Relaxed structures from a DFT study of interstitial C at the (011) twin boundary in MnP-type NiSi

They can include metastable forms and reference structures, such as a clean host or a free molecule. Learned potentials proposed many of the starting structures, and made any amorphous part.

A periodic cell (CNi80Si80), relaxed in r2SCAN with the first 24 atoms held:
161
Lattice="5.111 6.4961 0 -5.111 6.4961 0 0 0 28.746" pbc="T T T"
Ni 1.278 2.086 0
Ni -1.278 2.733 0
Ni -1.278 5.334 0
Ni 3.833 5.334 0
Ni -3.833 5.981 0
Ni 1.278 5.981 0
Ni 1.278 8.582 0
Ni -1.278 9.229 0
Si -0.401 0.762 0.951
Si 0.401 4.01 0.951
Si -0.401 7.258 0.951
Si 0.401 10.507 0.951
Si -2.846 5.54 1.96
Si 2.265 5.54 1.96
Si -2.265 8.788 1.96
Si 2.846 8.788 1.96
Si -0.291 2.292 26.787
Si 0.291 5.54 26.787
Si -0.291 8.788 26.787
Si 0.291 12.036 26.787
Si -2.956 4.011 27.796
Si 2.155 4.01 27.796
Si -2.155 7.258 27.796
Si 2.956 7.258 27.796
Ni -1.217 4.218 2.679
Ni -3.896 7.465 2.678
Ni 1.217 7.465 2.682
Ni -1.218 10.713 2.677
Ni 1.315 3.672 3.065
Ni -1.317 6.917 3.067
Ni 3.792 6.917 3.066
Ni 1.316 10.168 3.068
Si -0.352 2.353 3.835
Si 0.348 5.601 3.841
Si -0.35 8.851 3.835
Si 0.342 12.097 3.834
Si -2.18 4.018 4.784
Si 2.919 4.024 4.78
Si -2.927 7.263 4.779
Si 2.188 7.274 4.783
Ni 1.232 2.725 5.566
Ni -1.241 5.965 5.573
Ni 3.864 5.972 5.583
Ni 1.24 9.224 5.574
Ni -1.317 2.148 5.922
Ni -3.799 5.379 5.908
Ni 1.316 5.389 5.931
Ni -1.33 8.641 5.909
Si 0.363 0.843 6.676
Si -0.349 4.087 6.726
Si 0.352 7.346 6.674
Si -0.377 10.581 6.689
Si -2.201 5.739 7.646
Si -2.944 9.011 7.648
Si 2.918 5.735 7.668
Si 2.198 8.986 7.654
Ni -1.257 7.714 8.398
Ni 3.881 7.692 8.427
Ni 1.226 10.924 8.408
Ni 1.246 4.441 8.52
Ni -3.799 7.118 8.748
Ni 1.314 7.1 8.742
Ni -1.309 3.854 8.792
Ni -1.324 10.345 8.774
Si -0.388 5.842 9.5
Si -0.339 12.302 9.54
Si 0.381 2.549 9.638
Si 0.354 9.031 9.551
Si -2.97 4.156 10.487
Si 2.887 7.382 10.484
Si -2.292 7.532 10.484
Si 2.225 4.196 10.613
Ni -1.321 2.792 11.247
Ni 1.2 6.157 11.25
Ni -3.878 6.108 11.312
Ni -1.199 9.356 11.305
Ni -1.469 5.631 11.468
Ni 3.885 5.586 11.615
Ni 1.318 8.788 11.658
Ni 1.346 2.409 11.815
C 1.269 4.455 12.329
Si -0.275 0.994 12.402
Si -0.332 7.448 12.367
Si 0.286 10.695 12.458
Si -0.467 4.16 12.739
Si -2.872 5.635 13.406
Si 2.258 5.636 13.429
Si 2.93 8.912 13.447
Si -2.067 8.912 13.477
Ni 1.287 3.701 14.319
Ni 3.853 6.948 14.349
Ni 1.282 7.536 14.333
Ni -3.796 7.576 14.313
Ni -1.24 6.921 14.38
Ni 1.3 10.216 14.382
Ni -1.233 10.814 14.532
Ni -1.309 4.259 14.773
Si 0.43 12.187 15.348
Si -0.295 2.315 15.381
Si 0.423 5.656 15.38
Si -0.328 8.872 15.378
Si 2.244 4.08 16.334
Si -2.255 7.34 16.339
Si 2.84 7.338 16.331
Si -2.947 4.11 16.445
Ni -1.225 5.418 17.122
Ni 3.889 5.423 17.091
Ni 1.246 2.147 17.162
Ni 1.224 8.645 17.158
Ni -1.302 2.751 17.416
Ni -3.799 5.994 17.49
Ni 1.326 5.972 17.479
Ni -1.312 9.227 17.459
Si -0.372 0.811 18.234
Si 0.368 4.043 18.243
Si -0.362 7.285 18.246
Si 0.338 10.551 18.262
Si -2.189 5.684 19.206
Si 2.933 5.681 19.19
Si -2.902 8.927 19.222
Si 2.214 8.934 19.206
Ni -1.231 3.741 19.979
Ni -3.871 6.986 19.987
Ni 1.25 6.986 19.977
Ni -1.234 10.234 19.994
Ni 1.326 4.326 20.325
Ni -1.309 7.568 20.337
Ni 3.799 7.569 20.326
Ni 1.32 10.818 20.338
Si 0.362 2.382 21.098
Si -0.35 5.627 21.097
Si 0.366 8.871 21.101
Si -0.358 12.124 21.102
Si -2.183 4.014 22.064
Si 2.923 4.013 22.07
Si -2.919 7.265 22.065
Si 2.198 7.261 22.061
Ni -1.235 2.066 22.842
Ni -3.867 5.318 22.837
Ni 1.244 5.318 22.839
Ni -1.235 8.561 22.844
Ni 1.315 2.658 23.174
Ni -1.31 5.906 23.169
Ni 3.8 5.905 23.176
Ni 1.319 9.153 23.171
Si 0.373 0.71 23.968
Si -0.366 3.959 23.967
Si 0.375 7.206 23.965
Si -0.364 10.453 23.966
Si -2.899 5.582 24.915
Si 2.211 5.583 24.918
Si -2.21 8.831 24.918
Si 2.902 8.831 24.917
Ni 1.241 3.655 25.682
Ni -1.239 6.905 25.678
Ni 3.873 6.904 25.681
Ni 1.242 10.151 25.681
Ni -1.336 4.208 26.065
Ni -3.773 7.454 26.068
Ni 1.337 7.455 26.065
Ni -1.335 10.704 26.063

A slab (CNi80Si80), relaxed in r2SCAN with the first 24 atoms held:
161
Lattice="5.111 6.4961 0 -5.111 6.4961 0 0 0 40.47" pbc="T T F"
Si -0.293 2.347 19.711
Si 0.298 5.595 19.711
Si -0.293 8.843 19.711
Si 0.298 12.091 19.711
Si -2.95 4.055 20.719
Si 2.161 4.055 20.719
Si -2.156 7.303 20.719
Si 2.955 7.303 20.719
Ni 1.278 2.13 21.662
Ni -1.276 2.772 21.68
Ni -1.273 5.379 21.662
Ni 3.838 5.378 21.662
Ni -3.829 6.02 21.68
Ni 1.282 6.02 21.68
Ni 1.278 8.627 21.662
Ni -1.276 9.268 21.68
Si -0.399 0.802 22.62
Si 0.404 4.05 22.62
Si -0.399 7.298 22.62
Si 0.404 10.546 22.62
Si -2.842 5.568 23.636
Si 2.269 5.568 23.636
Si -2.263 8.816 23.636
Si 2.848 8.816 23.636
Si -2.956 5.698 6.497
Si 2.155 5.698 6.497
Si -2.15 8.947 6.498
Si 2.961 8.947 6.498
Ni 1.283 3.751 7.28
Ni -1.278 6.999 7.28
Ni 3.833 6.999 7.28
Ni 1.283 10.247 7.28
Ni -1.343 4.388 7.508
Ni -3.763 7.636 7.508
Ni 1.348 7.636 7.508
Ni -1.343 10.884 7.508
Si -0.347 2.451 8.207
Si 0.352 5.699 8.207
Si -0.347 8.947 8.206
Si 0.352 12.195 8.206
Si -2.885 4.213 9.256
Si 2.226 4.213 9.256
Si -2.221 7.461 9.256
Si 2.89 7.461 9.256
Ni 1.233 2.279 10.023
Ni -1.228 5.527 10.023
Ni 3.883 5.527 10.023
Ni 1.233 8.775 10.023
Ni -1.305 2.854 10.34
Ni -3.801 6.102 10.34
Ni 1.31 6.102 10.341
Ni -1.305 9.35 10.34
Si -0.355 0.917 11.126
Si 0.36 4.166 11.125
Si -0.355 7.414 11.125
Si 0.36 10.662 11.125
Si -2.197 5.808 12.089
Si 2.914 5.808 12.089
Si -2.909 9.055 12.089
Si 2.202 9.055 12.089
Ni -1.236 3.864 12.879
Ni -3.87 7.113 12.878
Ni 1.241 7.112 12.879
Ni -1.236 10.361 12.878
Ni 1.319 4.449 13.205
Ni -1.314 7.697 13.205
Ni 3.797 7.697 13.205
Ni 1.319 10.945 13.205
Si 0.365 2.505 13.995
Si -0.36 5.753 13.995
Si 0.365 9.001 13.995
Si -0.36 12.249 13.995
Si -2.194 4.114 14.959
Si 2.917 4.114 14.959
Si -2.912 7.362 14.959
Si 2.199 7.362 14.959
Ni -1.236 2.169 15.735
Ni -3.87 5.417 15.736
Ni 1.241 5.417 15.735
Ni -1.236 8.665 15.736
Ni 1.317 2.749 16.083
Ni -1.312 5.997 16.083
Ni 3.799 5.997 16.082
Ni 1.317 9.245 16.082
Si 0.368 0.802 16.874
Si -0.363 4.05 16.874
Si 0.368 7.299 16.874
Si -0.363 10.547 16.874
Si -2.903 5.648 17.824
Si 2.208 5.647 17.823
Si -2.203 8.896 17.823
Si 2.908 8.896 17.823
Ni 1.243 3.716 18.6
Ni -1.238 6.965 18.601
Ni 3.874 6.964 18.6
Ni 1.243 10.213 18.6
Ni -1.333 4.27 18.975
Ni -3.773 7.518 18.976
Ni 1.339 7.518 18.976
Ni -1.333 10.766 18.976
Ni -1.215 4.24 24.362
Ni -3.891 7.486 24.351
Ni 1.221 7.489 24.363
Ni -1.214 10.734 24.358
Ni 1.319 3.691 24.739
Ni -1.31 6.938 24.739
Ni 3.796 6.94 24.744
Ni 1.318 10.19 24.751
Si -0.341 2.37 25.511
Si 0.353 5.619 25.514
Si -0.341 8.866 25.527
Si 0.344 12.12 25.517
Si -2.179 4.015 26.471
Si 2.922 4.02 26.465
Si -2.91 7.267 26.459
Si 2.184 7.273 26.474
Ni 1.244 2.719 27.252
Ni -1.227 5.957 27.251
Ni 3.862 5.966 27.269
Ni 1.244 9.22 27.285
Ni -1.317 2.135 27.593
Ni -3.79 5.385 27.592
Ni 1.318 5.386 27.604
Ni -1.314 8.633 27.611
Si 0.358 0.837 28.353
Si -0.33 4.067 28.404
Si 0.355 7.326 28.397
Si -0.366 10.582 28.38
Si -2.179 5.689 29.323
Si -2.929 8.952 29.345
Si 2.908 5.689 29.358
Si 2.219 8.933 29.359
Ni 3.886 7.625 30.126
Ni 1.252 10.872 30.086
Ni 1.26 4.379 30.205
Ni -1.257 7.651 30.151
Ni -3.78 7.033 30.39
Ni -1.294 3.8 30.467
Ni 1.341 7.06 30.47
Ni -1.334 10.293 30.453
Si -0.357 5.77 31.162
Si 0.324 9.008 31.224
Si -0.317 12.222 31.193
Si 0.373 2.45 31.257
Si -2.906 3.99 32.224
Si 2.933 7.234 32.264
Si -2.22 7.278 32.282
Si 2.211 3.957 32.35
Ni 1.217 5.937 32.901
Ni -3.895 5.955 32.926
Ni -1.191 2.674 32.958
Ni -1.294 5.288 33.101
Ni -1.203 9.156 33.108
Ni 3.865 5.275 33.173
Ni 1.302 8.572 33.171
Ni 1.283 2.073 33.323
Si -0.407 0.728 33.975
Si -0.322 7.268 34.021
Si 0.459 10.525 33.96
Si 0.348 3.97 34.123
C 0.036 5.637 34.619

A slab (CNi80Si80), relaxed in r2SCAN with the first 24 atoms held:
161
Lattice="5.111 6.4961 0 -5.111 6.4961 0 0 0 40.47" pbc="T T F"
Si -0.293 2.347 19.711
Si 0.298 5.595 19.711
Si -0.293 8.843 19.711
Si 0.298 12.091 19.711
Si -2.95 4.055 20.719
Si 2.161 4.055 20.719
Si -2.156 7.303 20.719
Si 2.955 7.303 20.719
Ni 1.278 2.13 21.662
Ni -1.276 2.772 21.68
Ni -1.273 5.379 21.662
Ni 3.838 5.378 21.662
Ni -3.829 6.02 21.68
Ni 1.282 6.02 21.68
Ni 1.278 8.627 21.662
Ni -1.276 9.268 21.68
Si -0.399 0.802 22.62
Si 0.404 4.05 22.62
Si -0.399 7.298 22.62
Si 0.404 10.546 22.62
Si -2.842 5.568 23.636
Si 2.269 5.568 23.636
Si -2.263 8.816 23.636
Si 2.848 8.816 23.636
Si -2.135 9.091 6.357
Si 3.055 9.055 6.404
Si -2.932 5.781 6.456
Si 2.223 5.763 6.492
C -0.432 9.685 6.508
Ni 1.242 10.314 7.08
Ni 1.294 3.829 7.231
Ni -1.284 7.033 7.281
Ni 3.862 7.121 7.262
Ni -3.731 7.737 7.403
Ni -1.357 4.45 7.493
Ni 1.409 7.709 7.501
Ni -1.285 11.039 7.646
Si -0.33 2.534 8.216
Si 0.364 5.764 8.167
Si 0.403 12.361 8.24
Si -0.331 8.893 8.296
Si -2.898 4.212 9.193
Si -2.247 7.467 9.235
Si 2.896 7.505 9.248
Si 2.2 4.258 9.252
Ni 1.237 2.31 10.004
Ni -1.237 5.546 10.017
Ni 3.884 5.568 10.02
Ni 1.233 8.799 10.037
Ni 1.303 6.127 10.342
Ni -1.319 9.387 10.33
Ni -1.308 2.878 10.356
Ni -3.793 6.107 10.368
Si -0.344 0.942 11.126
Si 0.353 4.191 11.13
Si -0.368 7.434 11.134
Si 0.354 10.676 11.132
Si -2.185 5.811 12.094
Si 2.914 5.816 12.083
Si -2.908 9.055 12.083
Si 2.194 9.061 12.102
Ni -1.237 3.864 12.889
Ni -3.868 7.111 12.887
Ni 1.239 7.111 12.887
Ni -1.243 10.366 12.876
Ni 1.319 4.451 13.209
Ni -1.317 7.697 13.223
Ni 3.799 7.705 13.205
Ni 1.316 10.954 13.211
Si 0.372 2.506 13.995
Si -0.363 5.749 14.003
Si 0.362 9.005 13.996
Si -0.366 12.254 13.997
Si -2.196 4.118 14.965
Si 2.918 4.115 14.958
Si -2.913 7.363 14.967
Si 2.199 7.366 14.962
Ni -1.235 2.172 15.733
Ni -3.872 5.419 15.739
Ni 1.242 5.42 15.737
Ni -1.235 8.666 15.741
Ni 1.318 2.753 16.084
Ni -1.312 6 16.09
Ni 3.798 6 16.084
Ni 1.316 9.249 16.083
Si 0.367 0.805 16.876
Si -0.362 4.052 16.877
Si 0.37 7.301 16.878
Si -0.366 10.548 16.876
Si -2.905 5.649 17.826
Si 2.209 5.648 17.825
Si -2.203 8.896 17.826
Si 2.907 8.895 17.822
Ni 1.243 3.717 18.6
Ni -1.238 6.964 18.601
Ni 3.873 6.965 18.6
Ni 1.242 10.213 18.599
Ni -1.333 4.269 18.977
Ni -3.773 7.518 18.979
Ni 1.339 7.518 18.981
Ni -1.333 10.766 18.979
Ni -1.215 4.238 24.355
Ni -3.89 7.487 24.355
Ni 1.221 7.487 24.355
Ni -1.215 10.735 24.355
Ni 1.318 3.692 24.743
Ni -1.312 6.94 24.743
Ni 3.799 6.94 24.743
Ni 1.318 10.188 24.744
Si -0.339 2.371 25.516
Si 0.346 5.62 25.516
Si -0.34 8.867 25.515
Si 0.346 12.116 25.516
Si -2.186 4.02 26.465
Si 2.925 4.02 26.464
Si -2.92 7.268 26.464
Si 2.192 7.268 26.464
Ni 1.244 2.717 27.267
Ni -1.238 5.965 27.267
Ni 3.873 5.965 27.267
Ni 1.244 9.213 27.267
Ni -1.315 2.134 27.596
Ni -3.79 5.382 27.596
Ni 1.321 5.382 27.596
Ni -1.315 8.63 27.596
Si 0.357 0.828 28.376
Si -0.351 4.077 28.377
Si 0.357 7.324 28.376
Si -0.351 10.573 28.377
Si -2.192 5.678 29.345
Si 2.919 5.678 29.345
Si -2.913 8.926 29.345
Si 2.198 8.926 29.345
Ni 1.252 4.369 30.131
Ni -1.246 7.617 30.131
Ni 3.865 7.617 30.132
Ni 1.252 10.865 30.131
Ni -1.32 3.788 30.439
Ni -3.785 7.036 30.439
Ni 1.326 7.036 30.439
Ni -1.32 10.284 30.439
Si 0.34 2.476 31.21
Si -0.333 5.724 31.21
Si 0.34 8.972 31.21
Si -0.333 12.22 31.21
Si -2.898 3.958 32.262
Si 2.213 3.958 32.262
Si -2.207 7.206 32.262
Si 2.904 7.206 32.262
Ni -1.206 2.646 32.953
Ni -3.899 5.894 32.954
Ni 1.212 5.895 32.954
Ni -1.206 9.142 32.953
Ni 1.279 2.012 33.19
Ni -1.272 5.26 33.189
Ni 3.839 5.26 33.19
Ni 1.279 8.508 33.19
Si -0.4 0.71 33.965
Si 0.406 3.958 33.966
Si -0.4 7.206 33.965
Si 0.406 10.454 33.966

A slab (CNi80Si80), relaxed in r2SCAN with the first 24 atoms held:
161
Lattice="5.111 6.4961 0 -5.111 6.4961 0 0 0 40.47" pbc="T T F"
Si -0.293 2.347 19.711
Si 0.298 5.595 19.711
Si -0.293 8.843 19.711
Si 0.298 12.091 19.711
Si -2.95 4.055 20.719
Si 2.161 4.055 20.719
Si -2.156 7.303 20.719
Si 2.955 7.303 20.719
Ni 1.278 2.13 21.662
Ni -1.276 2.772 21.68
Ni -1.273 5.379 21.662
Ni 3.838 5.378 21.662
Ni -3.829 6.02 21.68
Ni 1.282 6.02 21.68
Ni 1.278 8.627 21.662
Ni -1.276 9.268 21.68
Si -0.399 0.802 22.62
Si 0.404 4.05 22.62
Si -0.399 7.298 22.62
Si 0.404 10.546 22.62
Si -2.842 5.568 23.636
Si 2.269 5.568 23.636
Si -2.263 8.816 23.636
Si 2.848 8.816 23.636
Si -2.956 5.707 6.504
Si 2.155 5.707 6.504
Si -2.151 8.956 6.505
Si 2.96 8.956 6.505
Ni 1.284 3.761 7.288
Ni -1.279 7.009 7.288
Ni 3.832 7.009 7.288
Ni 1.283 10.257 7.289
Ni -1.343 4.398 7.517
Ni -3.763 7.646 7.516
Ni 1.348 7.646 7.516
Ni -1.343 10.894 7.516
Si -0.347 2.46 8.212
Si 0.352 5.709 8.213
Si -0.347 8.956 8.212
Si 0.352 12.205 8.213
Si -2.885 4.224 9.263
Si 2.226 4.224 9.263
Si -2.221 7.472 9.263
Si 2.89 7.472 9.263
Ni 1.233 2.29 10.028
Ni -1.228 5.538 10.029
Ni 3.883 5.538 10.029
Ni 1.233 8.786 10.028
Ni -1.305 2.865 10.346
Ni -3.801 6.113 10.346
Ni 1.31 6.113 10.346
Ni -1.305 9.361 10.346
Si -0.355 0.928 11.131
Si 0.36 4.176 11.13
Si -0.355 7.424 11.13
Si 0.36 10.672 11.13
Si -2.197 5.817 12.094
Si 2.914 5.817 12.095
Si -2.909 9.064 12.094
Si 2.202 9.064 12.094
Ni -1.236 3.873 12.883
Ni -3.87 7.121 12.883
Ni 1.241 7.121 12.882
Ni -1.236 10.369 12.883
Ni 1.319 4.457 13.21
Ni -1.314 7.706 13.21
Ni 3.797 7.706 13.21
Ni 1.319 10.953 13.21
Si 0.365 2.513 13.999
Si -0.36 5.761 13.999
Si 0.365 9.009 13.999
Si -0.36 12.257 13.999
Si -2.194 4.12 14.963
Si 2.917 4.12 14.963
Si -2.912 7.368 14.963
Si 2.199 7.368 14.963
Ni -1.236 2.174 15.738
Ni -3.87 5.422 15.738
Ni 1.241 5.422 15.738
Ni -1.236 8.67 15.738
Ni 1.317 2.755 16.086
Ni -1.312 6.003 16.086
Ni 3.799 6.003 16.086
Ni 1.317 9.251 16.086
Si 0.369 0.807 16.877
Si -0.364 4.055 16.877
Si 0.369 7.304 16.877
Si -0.364 10.551 16.877
Si -2.903 5.649 17.826
Si 2.208 5.649 17.825
Si -2.202 8.897 17.825
Si 2.908 8.897 17.825
Ni 1.242 3.717 18.601
Ni -1.237 6.965 18.601
Ni 3.874 6.965 18.601
Ni 1.242 10.214 18.601
Ni -1.334 4.271 18.979
Ni -3.772 7.519 18.978
Ni 1.339 7.519 18.978
Ni -1.334 10.767 18.978
Ni -3.891 7.485 24.348
Ni -1.215 4.24 24.357
Ni 1.22 7.486 24.357
Ni -1.216 10.735 24.359
Ni 1.319 3.691 24.739
Ni -1.311 6.94 24.745
Ni 3.796 6.939 24.744
Ni 1.319 10.188 24.746
Si -0.34 2.37 25.509
Si 0.347 5.617 25.519
Si -0.34 8.868 25.515
Si 0.345 12.116 25.512
Si -2.18 4.013 26.467
Si 2.921 4.017 26.467
Si -2.923 7.257 26.458
Si 2.184 7.263 26.465
Ni 1.24 2.708 27.251
Ni -1.239 5.959 27.267
Ni 3.87 5.966 27.266
Ni 1.244 9.212 27.27
Ni -1.314 2.125 27.588
Ni -3.791 5.375 27.588
Ni 1.313 5.379 27.602
Ni -1.318 8.622 27.59
Si 0.371 0.826 28.372
Si -0.35 4.067 28.385
Si 0.356 7.325 28.388
Si -0.36 10.57 28.367
Si -2.198 5.692 29.344
Si 2.91 5.679 29.342
Si -2.928 8.936 29.338
Si 2.208 8.939 29.346
Ni 1.236 4.394 30.145
Ni -1.255 7.629 30.134
Ni 3.872 7.608 30.1
Ni 1.248 10.878 30.117
Ni -3.795 7.043 30.447
Ni 1.327 7.066 30.449
Ni -1.323 10.297 30.429
Ni -1.317 3.807 30.461
Si 0.312 2.47 31.232
Si -0.358 5.756 31.22
Si 0.346 9.007 31.216
Si -0.349 12.21 31.271
Si 2.221 3.893 32.174
Si 2.956 7.357 32.229
Si -2.881 4.026 32.253
Si -2.198 7.254 32.303
Ni 1.269 6.035 32.825
Ni -3.916 5.94 32.97
Ni -1.15 9.199 32.954
Ni -1.174 2.732 33.06
Ni 1.27 2.032 33.189
Ni -1.264 5.322 33.243
Ni 1.306 8.613 33.205
Ni 3.793 5.309 33.387
Si -0.378 0.777 34.008
C 2.119 4.677 33.963
Si -0.335 7.256 33.966
Si 0.492 10.543 34.048
Si 0.416 4.087 34.119
